Relaxed structures from a DFT study of SiOCH3 adsorbed on Si-terminated NbSi2(10-12)

They can include metastable forms and reference structures, such as a clean host or a free molecule. Learned potentials proposed many of the starting structures, and made any amorphous part.

A slab (CH3Nb27OSi61), relaxed in rev-vdW-DF2 with the first 45 atoms held:
93
Lattice="14.3393 0 0 -4.658 10.7008 0 0 0 25" pbc="T T F"
Si 10.837 1.617 6
Si 6.56 2.243 6.037
Si -0.275 5.184 6
Si 9.787 5.81 6.037
Si 2.952 8.751 6
Si -1.325 9.377 6.037
Si 13.782 0.504 6.487
Si 2.67 4.071 6.487
Si 5.897 7.638 6.487
Nb 8.364 0.541 6.881
Si 4.105 1.081 6.863
Nb 11.592 4.108 6.881
Si 7.332 4.648 6.863
Nb 0.479 7.674 6.881
Si 10.559 8.215 6.863
Nb 0.284 2.986 7.313
Nb 3.511 6.553 7.313
Nb 6.738 10.12 7.313
Nb 1.702 0.082 7.744
Nb 4.929 3.648 7.744
Nb 8.156 7.215 7.744
Si 9.119 3.031 7.763
Si -1.993 6.598 7.763
Si 1.234 10.165 7.763
Si 12.238 1.901 8.138
Si 1.126 5.468 8.138
Si 4.353 9.035 8.138
Si 6.803 2.023 8.588
Si 2.526 2.649 8.626
Si 10.03 5.59 8.588
Si 5.753 6.216 8.626
Si -1.082 9.157 8.588
Si 8.981 9.783 8.626
Si 9.748 0.911 9.076
Si -1.364 4.478 9.076
Si 1.863 8.045 9.076
Nb 4.331 0.947 9.47
Si 0.071 1.487 9.451
Nb 7.558 4.514 9.47
Si 3.298 5.054 9.451
Nb 10.785 8.081 9.47
Si 6.525 8.621 9.451
Nb 10.589 3.393 9.901
Nb -0.523 6.96 9.901
Nb 2.704 10.526 9.901
Nb 12.015 0.487 10.338
Si 5.082 3.425 10.318
Nb 0.894 4.057 10.309
Si 8.305 6.995 10.325
Nb 4.111 7.624 10.305
Si -2.779 10.57 10.314
Si 8.221 2.306 10.711
Si 11.465 5.861 10.702
Si 0.338 9.436 10.711
Si 12.823 3.069 11.183
Si 5.959 6 11.229
Si 1.723 6.629 11.175
Si 9.242 9.58 11.173
Si 4.949 10.212 11.186
Si 2.731 2.431 11.255
Si 5.71 1.332 11.706
Si 8.93 4.9 11.71
Si -2.174 8.431 11.712
Nb 0.311 1.407 12.036
Nb 3.534 4.947 12.042
Nb 6.784 8.52 12.055
Si 10.427 1.917 12.227
Si -0.645 5.473 12.214
Si 2.583 9.034 12.206
Nb 3.37 0.197 12.41
Nb 6.571 3.772 12.399
Nb 9.781 7.359 12.421
Nb 7.963 0.884 12.864
Si 1.149 3.815 12.945
Nb 11.185 4.466 12.866
Si 4.42 7.341 12.941
Nb 0.072 8.02 12.866
Si 12.283 0.364 12.955
Si 4.187 2.625 13.217
Si 7.371 6.153 13.231
Si -3.621 9.834 13.195
Si 12.89 2.722 13.607
Si 8.907 3.303 13.612
Si 1.698 6.179 13.575
Si -2.194 6.844 13.607
Si 4.885 9.704 13.581
Si 1.036 10.42 13.59
Si 8.573 9.089 14.015
O 8.225 8.958 15.62
H 7.037 10.633 16.047
C 7.87 10.049 16.477
H 13.391 0.015 16.634
H 7.556 9.627 17.439

A slab (CH3Nb27OSi61), relaxed in rev-vdW-DF2 with the first 45 atoms held:
93
Lattice="14.3393 0 0 -4.658 10.7008 0 0 0 25" pbc="T T F"
Si 10.837 1.617 6
Si 6.56 2.243 6.037
Si -0.275 5.184 6
Si 9.787 5.81 6.037
Si 2.952 8.751 6
Si -1.325 9.377 6.037
Si 13.782 0.504 6.487
Si 2.67 4.071 6.487
Si 5.897 7.638 6.487
Nb 8.364 0.541 6.881
Si 4.105 1.081 6.863
Nb 11.592 4.108 6.881
Si 7.332 4.648 6.863
Nb 0.479 7.674 6.881
Si 10.559 8.215 6.863
Nb 0.284 2.986 7.313
Nb 3.511 6.553 7.313
Nb 6.738 10.12 7.313
Nb 1.702 0.082 7.744
Nb 4.929 3.648 7.744
Nb 8.156 7.215 7.744
Si 9.119 3.031 7.763
Si -1.993 6.598 7.763
Si 1.234 10.165 7.763
Si 12.238 1.901 8.138
Si 1.126 5.468 8.138
Si 4.353 9.035 8.138
Si 6.803 2.023 8.588
Si 2.526 2.649 8.626
Si 10.03 5.59 8.588
Si 5.753 6.216 8.626
Si -1.082 9.157 8.588
Si 8.981 9.783 8.626
Si 9.748 0.911 9.076
Si -1.364 4.478 9.076
Si 1.863 8.045 9.076
Nb 4.331 0.947 9.47
Si 0.071 1.487 9.451
Nb 7.558 4.514 9.47
Si 3.298 5.054 9.451
Nb 10.785 8.081 9.47
Si 6.525 8.621 9.451
Nb 10.589 3.393 9.901
Nb -0.523 6.96 9.901
Nb 2.704 10.526 9.901
Nb 12.003 0.5 10.309
Si 5.09 3.423 10.32
Nb 0.893 4.053 10.303
Si 8.307 6.99 10.325
Nb 4.121 7.628 10.31
Si -2.806 10.566 10.322
Si 8.217 2.307 10.711
Si 11.445 5.859 10.709
Si 0.335 9.44 10.716
Si 1.737 6.604 11.147
Si 12.831 3.066 11.182
Si 9.169 9.559 11.222
Si 4.95 10.201 11.175
Si 2.724 2.436 11.259
Si 5.952 5.996 11.251
Si -2.169 8.451 11.633
Si 5.702 1.318 11.716
Si 8.936 4.901 11.713
Nb 0.305 1.385 12.026
Nb 3.542 4.94 12.046
Nb 6.762 8.519 12.039
Si 10.453 1.901 12.213
Si -0.618 5.461 12.223
Si 2.574 9.024 12.194
Nb 3.35 0.186 12.433
Nb 6.588 3.768 12.405
Nb 9.813 7.36 12.414
Nb 7.966 0.886 12.865
Nb 11.19 4.446 12.87
Si 4.382 7.381 12.945
Nb 0.085 8.024 12.862
Si 12.243 0.233 12.95
Si 1.172 3.78 12.952
Si 4.208 2.628 13.215
Si 7.415 6.209 13.208
Si -3.672 9.845 13.21
Si 12.796 2.591 13.582
Si 8.922 3.296 13.609
Si 1.756 6.212 13.554
Si -2.231 6.82 13.555
Si 4.939 9.752 13.578
Si 1.076 10.427 13.634
Si -1.725 9.106 14.465
O -1.68 9.306 16.097
H 2.927 0.654 16.523
H -3.323 10.526 16.549
C -2.253 10.423 16.792
H -2.139 10.235 17.866

A slab (CH3Nb27OSi61), relaxed in rev-vdW-DF2 with the first 45 atoms held:
93
Lattice="14.3393 0 0 -4.658 10.7008 0 0 0 25" pbc="T T F"
Si 10.837 1.617 6
Si 6.56 2.243 6.037
Si -0.275 5.184 6
Si 9.787 5.81 6.037
Si 2.952 8.751 6
Si -1.325 9.377 6.037
Si 13.782 0.504 6.487
Si 2.67 4.071 6.487
Si 5.897 7.638 6.487
Nb 8.364 0.541 6.881
Si 4.105 1.081 6.863
Nb 11.592 4.108 6.881
Si 7.332 4.648 6.863
Nb 0.479 7.674 6.881
Si 10.559 8.215 6.863
Nb 0.284 2.986 7.313
Nb 3.511 6.553 7.313
Nb 6.738 10.12 7.313
Nb 1.702 0.082 7.744
Nb 4.929 3.648 7.744
Nb 8.156 7.215 7.744
Si 9.119 3.031 7.763
Si -1.993 6.598 7.763
Si 1.234 10.165 7.763
Si 12.238 1.901 8.138
Si 1.126 5.468 8.138
Si 4.353 9.035 8.138
Si 6.803 2.023 8.588
Si 2.526 2.649 8.626
Si 10.03 5.59 8.588
Si 5.753 6.216 8.626
Si -1.082 9.157 8.588
Si 8.981 9.783 8.626
Si 9.748 0.911 9.076
Si -1.364 4.478 9.076
Si 1.863 8.045 9.076
Nb 4.331 0.947 9.47
Si 0.071 1.487 9.451
Nb 7.558 4.514 9.47
Si 3.298 5.054 9.451
Nb 10.785 8.081 9.47
Si 6.525 8.621 9.451
Nb 10.589 3.393 9.901
Nb -0.523 6.96 9.901
Nb 2.704 10.526 9.901
Nb 12.014 0.487 10.339
Si 5.082 3.425 10.319
Nb 0.893 4.057 10.308
Si 8.304 6.995 10.324
Nb 4.111 7.625 10.304
Si -2.778 10.57 10.315
Si 8.221 2.306 10.712
Si 11.465 5.861 10.701
Si 0.337 9.437 10.711
Si 12.824 3.067 11.182
Si 5.961 6.004 11.239
Si 1.723 6.63 11.176
Si 9.239 9.578 11.174
Si 4.95 10.213 11.183
Si 2.731 2.43 11.255
Si 5.708 1.332 11.706
Si 8.931 4.897 11.709
Si -2.17 8.433 11.712
Nb 0.312 1.406 12.034
Nb 3.535 4.947 12.041
Nb 6.786 8.521 12.062
Si 10.429 1.914 12.232
Si -0.644 5.472 12.212
Si 2.581 9.034 12.203
Nb 3.368 0.197 12.412
Nb 6.571 3.773 12.402
Nb 9.796 7.35 12.403
Nb 7.962 0.885 12.863
Si 1.147 3.813 12.945
Nb 11.187 4.465 12.865
Si 4.412 7.34 12.939
Nb 0.075 8.02 12.866
Si 12.291 0.373 12.957
Si 4.187 2.625 13.218
Si 7.392 6.162 13.234
Si -3.643 9.823 13.198
Si 12.901 2.731 13.609
Si 8.909 3.303 13.613
Si 1.695 6.174 13.575
Si -2.19 6.842 13.605
Si 4.878 9.701 13.575
Si 1.036 10.421 13.591
Si 8.561 9.073 14.017
O 8.37 8.934 15.646
H 6.562 7.917 15.938
C 7.149 8.746 16.367
H 6.543 9.666 16.351
H 7.413 8.504 17.405

A slab (CH3Nb27OSi61), relaxed in rev-vdW-DF2 with the first 45 atoms held:
93
Lattice="14.3393 0 0 -4.658 10.7008 0 0 0 25" pbc="T T F"
Si 10.837 1.617 6
Si 6.56 2.243 6.037
Si -0.275 5.184 6
Si 9.787 5.81 6.037
Si 2.952 8.751 6
Si -1.325 9.377 6.037
Si 13.782 0.504 6.487
Si 2.67 4.071 6.487
Si 5.897 7.638 6.487
Nb 8.364 0.541 6.881
Si 4.105 1.081 6.863
Nb 11.592 4.108 6.881
Si 7.332 4.648 6.863
Nb 0.479 7.674 6.881
Si 10.559 8.215 6.863
Nb 0.284 2.986 7.313
Nb 3.511 6.553 7.313
Nb 6.738 10.12 7.313
Nb 1.702 0.082 7.744
Nb 4.929 3.648 7.744
Nb 8.156 7.215 7.744
Si 9.119 3.031 7.763
Si -1.993 6.598 7.763
Si 1.234 10.165 7.763
Si 12.238 1.901 8.138
Si 1.126 5.468 8.138
Si 4.353 9.035 8.138
Si 6.803 2.023 8.588
Si 2.526 2.649 8.626
Si 10.03 5.59 8.588
Si 5.753 6.216 8.626
Si -1.082 9.157 8.588
Si 8.981 9.783 8.626
Si 9.748 0.911 9.076
Si -1.364 4.478 9.076
Si 1.863 8.045 9.076
Nb 4.331 0.947 9.47
Si 0.071 1.487 9.451
Nb 7.558 4.514 9.47
Si 3.298 5.054 9.451
Nb 10.785 8.081 9.47
Si 6.525 8.621 9.451
Nb 10.589 3.393 9.901
Nb -0.523 6.96 9.901
Nb 2.704 10.526 9.901
Nb 12.006 0.494 10.311
Si 5.081 3.433 10.322
Nb 0.89 4.067 10.308
Si 8.317 6.99 10.32
Nb 4.12 7.62 10.303
Si -2.805 10.558 10.325
Si 8.22 2.305 10.713
Si 11.444 5.874 10.711
Si 0.333 9.426 10.707
Si 4.964 10.172 11.149
Si 2.713 2.426 11.224
Si 12.835 3.067 11.175
Si 1.719 6.631 11.18
Si 5.95 6.003 11.258
Si 9.18 9.563 11.252
Si 5.714 1.319 11.635
Si 8.931 4.884 11.714
Si -2.175 8.468 11.713
Nb 0.308 1.385 12.039
Nb 3.533 4.95 12.027
Nb 6.769 8.508 12.045
Si 10.458 1.891 12.194
Si -0.658 5.468 12.213
Si 2.607 9.028 12.22
Nb 3.36 0.225 12.413
Nb 6.577 3.755 12.431
Nb 9.816 7.335 12.405
Si 12.265 0.247 12.945
Nb 7.971 0.889 12.859
Si 1.131 3.8 12.949
Nb 11.193 4.453 12.865
Nb 0.08 8.013 12.869
Si 4.397 7.345 12.952
Si 4.221 2.707 13.22
Si 7.439 6.198 13.209
Si -3.694 9.775 13.208
Si 12.825 2.619 13.577
Si 8.959 3.291 13.634
Si 1.689 6.161 13.58
Si -2.188 6.863 13.61
Si 4.975 9.771 13.555
Si 0.999 10.388 13.555
Si 6.166 1.988 14.47
O 6.214 2.228 16.095
H 7.171 0.502 16.811
H 8.137 2.012 16.878
C 7.128 1.588 16.996
H 6.769 1.771 18.016

A slab (CH3Nb27OSi61), relaxed in rev-vdW-DF2 with the first 45 atoms held:
93
Lattice="14.3393 0 0 -4.658 10.7008 0 0 0 25" pbc="T T F"
Si 10.837 1.617 6
Si 6.56 2.243 6.037
Si -0.275 5.184 6
Si 9.787 5.81 6.037
Si 2.952 8.751 6
Si -1.325 9.377 6.037
Si 13.782 0.504 6.487
Si 2.67 4.071 6.487
Si 5.897 7.638 6.487
Nb 8.364 0.541 6.881
Si 4.105 1.081 6.863
Nb 11.592 4.108 6.881
Si 7.332 4.648 6.863
Nb 0.479 7.674 6.881
Si 10.559 8.215 6.863
Nb 0.284 2.986 7.313
Nb 3.511 6.553 7.313
Nb 6.738 10.12 7.313
Nb 1.702 0.082 7.744
Nb 4.929 3.648 7.744
Nb 8.156 7.215 7.744
Si 9.119 3.031 7.763
Si -1.993 6.598 7.763
Si 1.234 10.165 7.763
Si 12.238 1.901 8.138
Si 1.126 5.468 8.138
Si 4.353 9.035 8.138
Si 6.803 2.023 8.588
Si 2.526 2.649 8.626
Si 10.03 5.59 8.588
Si 5.753 6.216 8.626
Si -1.082 9.157 8.588
Si 8.981 9.783 8.626
Si 9.748 0.911 9.076
Si -1.364 4.478 9.076
Si 1.863 8.045 9.076
Nb 4.331 0.947 9.47
Si 0.071 1.487 9.451
Nb 7.558 4.514 9.47
Si 3.298 5.054 9.451
Nb 10.785 8.081 9.47
Si 6.525 8.621 9.451
Nb 10.589 3.393 9.901
Nb -0.523 6.96 9.901
Nb 2.704 10.526 9.901
Nb 12.003 0.5 10.309
Si 5.09 3.423 10.32
Nb 0.893 4.053 10.303
Si 8.307 6.99 10.325
Nb 4.121 7.628 10.31
Si -2.805 10.566 10.322
Si 8.217 2.307 10.711
Si 11.446 5.859 10.709
Si 0.335 9.44 10.716
Si 1.737 6.604 11.147
Si 12.831 3.066 11.182
Si 9.169 9.559 11.222
Si 4.95 10.201 11.175
Si 2.724 2.436 11.259
Si 5.952 5.996 11.251
Si -2.169 8.451 11.633
Si 5.702 1.318 11.716
Si 8.937 4.901 11.712
Nb 0.305 1.385 12.026
Nb 3.542 4.94 12.046
Nb 6.762 8.519 12.039
Si 10.453 1.901 12.213
Si -0.618 5.462 12.224
Si 2.574 9.024 12.194
Nb 3.35 0.185 12.434
Nb 6.588 3.768 12.405
Nb 9.813 7.36 12.414
Nb 7.966 0.886 12.865
Nb 11.191 4.445 12.87
Si 4.382 7.381 12.945
Nb 0.085 8.024 12.862
Si 12.243 0.232 12.95
Si 1.172 3.78 12.952
Si 4.208 2.627 13.215
Si 7.416 6.209 13.208
Si -3.672 9.845 13.21
Si 12.796 2.59 13.582
Si 8.922 3.296 13.609
Si 1.756 6.212 13.554
Si -2.231 6.82 13.556
Si 4.939 9.752 13.578
Si 1.077 10.427 13.633
Si -1.726 9.104 14.465
O -1.675 9.305 16.097
H 2.924 0.658 16.503
H -3.317 10.517 16.574
C -2.241 10.425 16.793
H -2.102 10.248 17.867
